Relaxed structures from a DFT study of an adlayer of atomic I on Ni-terminated δ-Ni2Si(100) (axes b < a < c)

They can include metastable forms and reference structures, such as a clean host or a free molecule. Learned potentials proposed many of the starting structures, and made any amorphous part.

A slab (I8Ni48Si24), relaxed in rev-vdW-DF2 with the first 32 atoms held:
80
Lattice="10.2355 0 0 -0.551 10.2207 0 0 0 22.5" pbc="T T F"
Ni 0.311 1.679 6
Ni 7.85 4.234 6
Ni 5.154 6.789 6
Ni 2.457 9.344 6
Ni 4.737 0.949 6.646
Ni 2.041 3.504 6.646
Ni 9.58 6.059 6.646
Ni 6.883 8.614 6.646
Si 9.008 0.055 6.872
Si 6.311 2.61 6.872
Si 3.615 5.165 6.872
Si 0.918 7.72 6.872
Si 2.542 1.332 7.232
Si -0.155 3.887 7.232
Si 7.384 6.443 7.232
Si 4.687 8.998 7.232
Ni 8.507 2.226 7.459
Ni 5.81 4.782 7.459
Ni 3.114 7.337 7.459
Ni 0.417 9.892 7.459
Ni 6.777 0.401 8.104
Ni 4.081 2.956 8.104
Ni 1.384 5.511 8.104
Ni 8.923 8.067 8.104
Ni 0.762 2.154 8.508
Ni 8.3 4.709 8.508
Ni 5.604 7.264 8.508
Ni 2.907 9.819 8.508
Ni 9.268 0.329 9.154
Ni 6.571 2.884 9.154
Ni 3.874 5.439 9.154
Ni 1.178 7.994 9.154
Si 5.001 1.227 9.315
Si 2.304 3.782 9.313
Si 9.843 6.337 9.315
Si 7.146 8.892 9.313
Si 8.747 2.48 9.748
Si 6.05 5.035 9.748
Si 3.354 7.59 9.748
Si 0.657 10.145 9.748
Ni 2.793 1.597 9.883
Ni 0.096 4.152 9.883
Ni 7.635 6.707 9.883
Ni 4.938 9.263 9.883
Ni 7.229 0.878 10.63
Ni 4.532 3.433 10.63
Ni 1.836 5.988 10.63
Ni 9.374 8.543 10.63
Ni 0.294 1.661 11.048
Ni 7.834 4.217 11.048
Ni 5.137 6.771 11.048
Ni 2.441 9.327 11.048
Ni 4.706 0.915 11.541
Ni 2.008 3.469 11.539
Ni 9.548 6.026 11.542
Ni 6.85 8.58 11.539
Si 8.96 0.004 12.021
Si 6.264 2.56 12.019
Si 3.567 5.114 12.021
Si 0.872 7.671 12.018
Si 2.457 1.243 12.128
Si 9.997 3.798 12.128
Si 7.299 6.353 12.128
Si 4.603 8.909 12.128
Ni 8.452 2.168 12.473
Ni 5.755 4.723 12.474
Ni 3.059 7.279 12.473
Ni 0.362 9.834 12.474
Ni 1.237 5.351 13.05
Ni 6.629 0.241 13.05
Ni 3.929 2.799 13.05
Ni 8.77 7.911 13.05
I 4.848 1.066 14.688
I 2.151 3.619 14.693
I 9.691 6.176 14.687
I 6.992 8.73 14.693
I 8.64 2.367 14.944
I 5.942 4.922 14.945
I 3.246 7.476 14.945
I 0.548 10.031 14.946

A slab (I9Ni48Si24), relaxed in rev-vdW-DF2 with the first 32 atoms held:
81
Lattice="10.2355 0 0 -0.551 10.2207 0 0 0 22.5" pbc="T T F"
Ni 0.311 1.679 6
Ni 7.85 4.234 6
Ni 5.154 6.789 6
Ni 2.457 9.344 6
Ni 4.737 0.949 6.646
Ni 2.041 3.504 6.646
Ni 9.58 6.059 6.646
Ni 6.883 8.614 6.646
Si 9.008 0.055 6.872
Si 6.311 2.61 6.872
Si 3.615 5.165 6.872
Si 0.918 7.72 6.872
Si 2.542 1.332 7.232
Si -0.155 3.887 7.232
Si 7.384 6.443 7.232
Si 4.687 8.998 7.232
Ni 8.507 2.226 7.459
Ni 5.81 4.782 7.459
Ni 3.114 7.337 7.459
Ni 0.417 9.892 7.459
Ni 6.777 0.401 8.104
Ni 4.081 2.956 8.104
Ni 1.384 5.511 8.104
Ni 8.923 8.067 8.104
Ni 0.762 2.154 8.508
Ni 8.3 4.709 8.508
Ni 5.604 7.264 8.508
Ni 2.907 9.819 8.508
Ni 9.268 0.329 9.154
Ni 6.571 2.884 9.154
Ni 3.874 5.439 9.154
Ni 1.178 7.994 9.154
Si 4.992 1.231 9.289
Si 2.298 3.785 9.311
Si 9.847 6.331 9.311
Si 7.152 8.883 9.29
Si 6.052 5.053 9.704
Si 3.366 7.603 9.742
Si 0.675 10.148 9.704
Si 8.745 2.478 9.807
Ni 2.787 1.606 9.895
Ni 0.086 4.142 9.927
Ni 7.644 6.702 9.895
Ni 4.935 9.259 9.876
Ni 7.178 0.823 10.577
Ni 1.861 6.015 10.623
Ni 4.541 3.49 10.682
Ni 9.432 8.555 10.682
Ni 5.113 6.719 11.047
Ni 2.388 9.3 11.047
Ni 0.355 1.565 11.092
Ni 7.735 4.271 11.092
Ni 4.668 0.945 11.508
Ni 1.984 3.457 11.535
Ni 9.536 6.001 11.535
Ni 6.883 8.545 11.508
Si 6.219 2.566 12.066
Si 3.485 5.085 12.102
Si 0.845 7.586 12.104
Si 4.717 9.029 12.146
Si 8.418 10.181 12.067
Si 2.475 1.302 12.2
Ni 8.446 2.162 12.243
Si 7.358 6.375 12.2
Si -0.173 3.868 12.272
Ni 3.165 7.39 12.575
Ni 5.705 4.826 12.712
Ni 0.466 9.789 12.714
Ni 6.719 0.339 12.944
Ni 1.368 5.494 12.982
Ni 3.95 2.867 13.11
Ni 8.841 7.933 13.11
I 4.854 6.682 14.377
I 2.368 9.037 14.376
I 9.181 2.933 14.559
I 5.76 3.45 14.899
I 9.327 9.767 14.903
I 2.522 2.163 15.097
I 8.22 6.46 15.093
I 5.707 10.077 15.369
I 1.415 5.54 15.479

A slab (I9Ni48Si24), relaxed in rev-vdW-DF2 with the first 32 atoms held:
81
Lattice="10.2355 0 0 -0.551 10.2207 0 0 0 22.5" pbc="T T F"
Ni 0.311 1.679 6
Ni 7.85 4.234 6
Ni 5.154 6.789 6
Ni 2.457 9.344 6
Ni 4.737 0.949 6.646
Ni 2.041 3.504 6.646
Ni 9.58 6.059 6.646
Ni 6.883 8.614 6.646
Si 9.008 0.055 6.872
Si 6.311 2.61 6.872
Si 3.615 5.165 6.872
Si 0.918 7.72 6.872
Si 2.542 1.332 7.232
Si -0.155 3.887 7.232
Si 7.384 6.443 7.232
Si 4.687 8.998 7.232
Ni 8.507 2.226 7.459
Ni 5.81 4.782 7.459
Ni 3.114 7.337 7.459
Ni 0.417 9.892 7.459
Ni 6.777 0.401 8.104
Ni 4.081 2.956 8.104
Ni 1.384 5.511 8.104
Ni 8.923 8.067 8.104
Ni 0.762 2.154 8.508
Ni 8.3 4.709 8.508
Ni 5.604 7.264 8.508
Ni 2.907 9.819 8.508
Ni 9.268 0.329 9.154
Ni 6.571 2.884 9.154
Ni 3.874 5.439 9.154
Ni 1.178 7.994 9.154
Si 9.833 6.327 9.332
Si 7.137 8.882 9.333
Si 4.991 1.216 9.352
Si 2.294 3.772 9.353
Si 8.743 2.475 9.77
Si 6.046 5.031 9.773
Si 3.349 7.586 9.77
Si 0.652 10.14 9.772
Ni 2.785 1.589 9.924
Ni 0.089 4.146 9.926
Ni 7.628 6.7 9.926
Ni 4.933 9.255 9.926
Ni 7.206 0.848 10.589
Ni 4.503 3.402 10.588
Ni 1.807 5.964 10.589
Ni 9.352 8.519 10.598
Ni 0.369 1.742 10.991
Ni 7.915 4.293 10.999
Ni 5.209 6.857 10.999
Ni 2.517 9.405 10.991
Ni 4.725 0.927 11.622
Ni 2.02 3.49 11.623
Ni 9.567 6.057 11.593
Ni 6.882 8.602 11.593
Si 8.988 0.031 11.984
Si 6.289 2.578 11.964
Si 3.585 5.141 11.963
Si 0.895 7.699 11.985
Si 2.525 1.315 12.249
Si 7.372 6.43 12.248
Ni 8.481 2.198 12.281
Si -0.18 3.875 12.263
Ni 5.779 4.749 12.26
Ni 3.086 7.31 12.281
Si 4.677 8.972 12.262
Ni 0.395 9.869 12.28
Ni 6.748 0.347 13.033
Ni 4.047 2.92 13.042
Ni 1.331 5.48 13.033
Ni 8.893 8.035 13.056
I 1.563 0.299 14.637
I 9.082 2.848 14.641
I 6.423 5.428 14.593
I 3.704 7.944 14.641
I 5.322 1.558 14.779
I 2.619 4.121 14.778
I -0.081 6.657 14.833
I 7.449 9.22 14.832
I 5.203 4.136 17.339

A slab (I9Ni48Si24), relaxed in rev-vdW-DF2 with the first 32 atoms held:
81
Lattice="10.2355 0 0 -0.551 10.2207 0 0 0 22.5" pbc="T T F"
Ni 0.311 1.679 6
Ni 7.85 4.234 6
Ni 5.154 6.789 6
Ni 2.457 9.344 6
Ni 4.737 0.949 6.646
Ni 2.041 3.504 6.646
Ni 9.58 6.059 6.646
Ni 6.883 8.614 6.646
Si 9.008 0.055 6.872
Si 6.311 2.61 6.872
Si 3.615 5.165 6.872
Si 0.918 7.72 6.872
Si 2.542 1.332 7.232
Si -0.155 3.887 7.232
Si 7.384 6.443 7.232
Si 4.687 8.998 7.232
Ni 8.507 2.226 7.459
Ni 5.81 4.782 7.459
Ni 3.114 7.337 7.459
Ni 0.417 9.892 7.459
Ni 6.777 0.401 8.104
Ni 4.081 2.956 8.104
Ni 1.384 5.511 8.104
Ni 8.923 8.067 8.104
Ni 0.762 2.154 8.508
Ni 8.3 4.709 8.508
Ni 5.604 7.264 8.508
Ni 2.907 9.819 8.508
Ni 9.268 0.329 9.154
Ni 6.571 2.884 9.154
Ni 3.874 5.439 9.154
Ni 1.178 7.994 9.154
Si 4.986 1.225 9.299
Si 9.845 6.331 9.301
Si 7.136 8.884 9.283
Si 2.299 3.78 9.353
Si 6.069 5.059 9.702
Si 3.369 7.592 9.701
Si 8.745 2.491 9.777
Si 0.677 10.137 9.785
Ni 2.792 1.602 9.927
Ni 0.108 4.168 9.908
Ni 7.638 6.702 9.906
Ni 4.917 9.262 9.889
Ni 7.19 0.832 10.577
Ni 4.546 3.478 10.619
Ni 9.35 8.484 10.562
Ni 1.896 6.035 10.723
Ni 0.361 1.751 10.997
Ni 5.1 6.719 11.033
Ni 7.805 4.276 11.089
Ni 2.535 9.257 11.089
Ni 4.724 0.975 11.549
Ni 9.642 6.038 11.54
Ni 6.796 8.579 11.504
Ni 2.025 3.506 11.62
Si 8.384 10.166 11.942
Si 6.277 2.637 11.954
Si 3.618 5.113 12.011
Si 0.91 7.683 12.11
Si 9.993 3.832 12.199
Si 7.434 6.447 12.198
Si 4.637 9.018 12.2
Ni 0.376 9.872 12.213
Si 2.571 1.314 12.25
Ni 8.473 2.141 12.299
Ni 5.864 4.871 12.737
Ni 3.183 7.278 12.724
Ni 8.858 8.067 12.933
Ni 6.676 0.382 13.054
Ni 4.115 2.99 13.071
Ni 1.248 5.39 13.23
I 5.181 6.777 14.336
I 1.494 0.453 14.548
I 8.438 1.386 14.704
I 9.42 4.85 14.802
I 2.529 3.816 14.879
I 1.804 7.378 14.918
I 5.918 3.532 14.978
I 4.64 10.105 15.097
I 8.327 8.154 15.392

A slab (I9Ni48Si24), relaxed in rev-vdW-DF2 with the first 32 atoms held:
81
Lattice="10.2355 0 0 -0.551 10.2207 0 0 0 22.5" pbc="T T F"
Ni 0.311 1.679 6
Ni 7.85 4.234 6
Ni 5.154 6.789 6
Ni 2.457 9.344 6
Ni 4.737 0.949 6.646
Ni 2.041 3.504 6.646
Ni 9.58 6.059 6.646
Ni 6.883 8.614 6.646
Si 9.008 0.055 6.872
Si 6.311 2.61 6.872
Si 3.615 5.165 6.872
Si 0.918 7.72 6.872
Si 2.542 1.332 7.232
Si -0.155 3.887 7.232
Si 7.384 6.443 7.232
Si 4.687 8.998 7.232
Ni 8.507 2.226 7.459
Ni 5.81 4.782 7.459
Ni 3.114 7.337 7.459
Ni 0.417 9.892 7.459
Ni 6.777 0.401 8.104
Ni 4.081 2.956 8.104
Ni 1.384 5.511 8.104
Ni 8.923 8.067 8.104
Ni 0.762 2.154 8.508
Ni 8.3 4.709 8.508
Ni 5.604 7.264 8.508
Ni 2.907 9.819 8.508
Ni 9.268 0.329 9.154
Ni 6.571 2.884 9.154
Ni 3.874 5.439 9.154
Ni 1.178 7.994 9.154
Si 4.986 1.214 9.306
Si 2.29 3.769 9.304
Si 9.83 6.325 9.306
Si 7.131 8.88 9.302
Si 8.751 2.48 9.772
Si 6.058 5.037 9.769
Si 3.363 7.598 9.752
Si 0.661 10.15 9.771
Ni 2.785 1.596 9.914
Ni 0.088 4.15 9.91
Ni 7.629 6.706 9.909
Ni 4.93 9.26 9.915
Ni 1.814 5.956 10.55
Ni 7.205 0.847 10.567
Ni 4.516 3.404 10.563
Ni 9.356 8.511 10.566
Ni 0.352 1.706 11.043
Ni 7.894 4.259 11.037
Ni 5.208 6.812 11.044
Ni 2.492 9.386 11.039
Ni 4.701 0.96 11.556
Ni 2.009 3.515 11.552
Ni 9.562 6.064 11.557
Ni 6.854 8.623 11.551
Si 3.595 5.131 11.943
Si 0.893 7.691 11.947
Si 8.979 0.015 11.952
Si 6.282 2.572 11.958
Si -0.201 3.888 12.244
Si 7.35 6.452 12.243
Si 2.491 1.347 12.26
Ni 8.497 2.191 12.333
Ni 5.816 4.757 12.338
Ni 3.114 7.316 12.271
Si 4.643 9.01 12.256
Ni 0.408 9.866 12.34
Ni 6.726 0.457 13.026
Ni 4.044 3.036 13.018
Ni 1.391 5.602 13.02
Ni 8.874 8.131 13.023
I 3.038 6.64 14.748
I 8.366 1.506 14.768
I 2.451 2.265 14.816
I 5.678 4.069 14.764
I -0.237 4.818 14.762
I 7.294 7.37 14.845
I 0.288 9.163 14.769
I 4.595 9.923 14.857
I 2.518 5.293 17.482
